Relaxed crystal structures

EuCdSbH (P4/nmm), relaxed in r2SCAN:
{"group": "P4/nmm", "origin": 2, "cell": {"a": 4.469, "c": 8.786}, "sites": [["Eu", "2c", 0.25, 0.25, 0.3771], ["Cd", "2a", 0.75, 0.25, 0], ["Sb", "2c", 0.25, 0.25, 0.7835], ["H", "2b", 0.75, 0.25, 0.5]]}

EuMnSbH (P4/nmm), relaxed in r2SCAN:
{"group": "P4/nmm", "origin": 2, "cell": {"a": 4.315, "c": 8.629}, "sites": [["Eu", "2c", 0.25, 0.25, 0.3684], ["Mn", "2a", 0.75, 0.25, 0], ["Sb", "2c", 0.25, 0.25, 0.8047], ["H", "2b", 0.75, 0.25, 0.5]]}

EuBeSbH (P4/nmm), relaxed in PBE:
{"group": "P4/nmm", "origin": 2, "cell": {"a": 4.177, "c": 8.268}, "sites": [["Eu", "2c", 0.25, 0.25, 0.3541], ["Be", "2a", 0.75, 0.25, 0], ["Sb", "2c", 0.25, 0.25, 0.8245], ["H", "2b", 0.75, 0.25, 0.5]]}

Eu2Zn2Sb2O (P-4m2), relaxed in PBE:
{"group": "P-4m2", "cell": {"a": 4.233, "c": 9.053}, "sites": [["Eu", "2g", 0, 0.5, 0.3693], ["Zn", "1a", 0, 0, 0], ["Zn", "1b", 0.5, 0.5, 0], ["Sb", "2g", 0, 0.5, 0.8057], ["O", "1d", 0, 0, 0.5]]}

Eu2SnSb2H2 (P-4m2), relaxed in PBE:
{"group": "P-4m2", "cell": {"a": 4.288, "c": 9.075}, "sites": [["Eu", "2g", 0, 0.5, 0.3745], ["Sn", "1a", 0, 0, 0], ["Sb", "2g", 0, 0.5, 0.7818], ["H", "1c", 0.5, 0.5, 0.5], ["H", "1d", 0, 0, 0.5]]}

EuZnSbH (P4/nmm), relaxed in r2SCAN:
{"group": "P4/nmm", "origin": 2, "cell": {"a": 4.344, "c": 8.436}, "sites": [["Eu", "2c", 0.25, 0.25, 0.3662], ["Zn", "2a", 0.75, 0.25, 0], ["Sb", "2c", 0.25, 0.25, 0.8035], ["H", "2b", 0.75, 0.25, 0.5]]}

Ba2Eu2Sb2O (I4/mmm), relaxed in PBE:
{"group": "I4/mmm", "cell": {"a": 5.006, "c": 17.955}, "sites": [["Eu", "4c", 0, 0.5, 0], ["Ba", "4e", 0, 0, 0.1679], ["Sb", "4e", 0, 0, 0.3715], ["O", "2a", 0, 0, 0]]}

Ca2Eu2Sb2O (I4/mmm), relaxed in PBE:
{"group": "I4/mmm", "cell": {"a": 4.83, "c": 16.592}, "sites": [["Eu", "4c", 0, 0.5, 0], ["Ca", "4e", 0, 0, 0.1685], ["Sb", "4e", 0, 0, 0.3596], ["O", "2a", 0, 0, 0]]}

Sr2Eu2Sb2O (I4/mmm), relaxed in r2SCAN:
{"group": "I4/mmm", "cell": {"a": 4.909, "c": 17.188}, "sites": [["Eu", "4c", 0, 0.5, 0], ["Sr", "4e", 0, 0, 0.1679], ["Sb", "4e", 0, 0, 0.3645], ["O", "2a", 0, 0, 0]]}
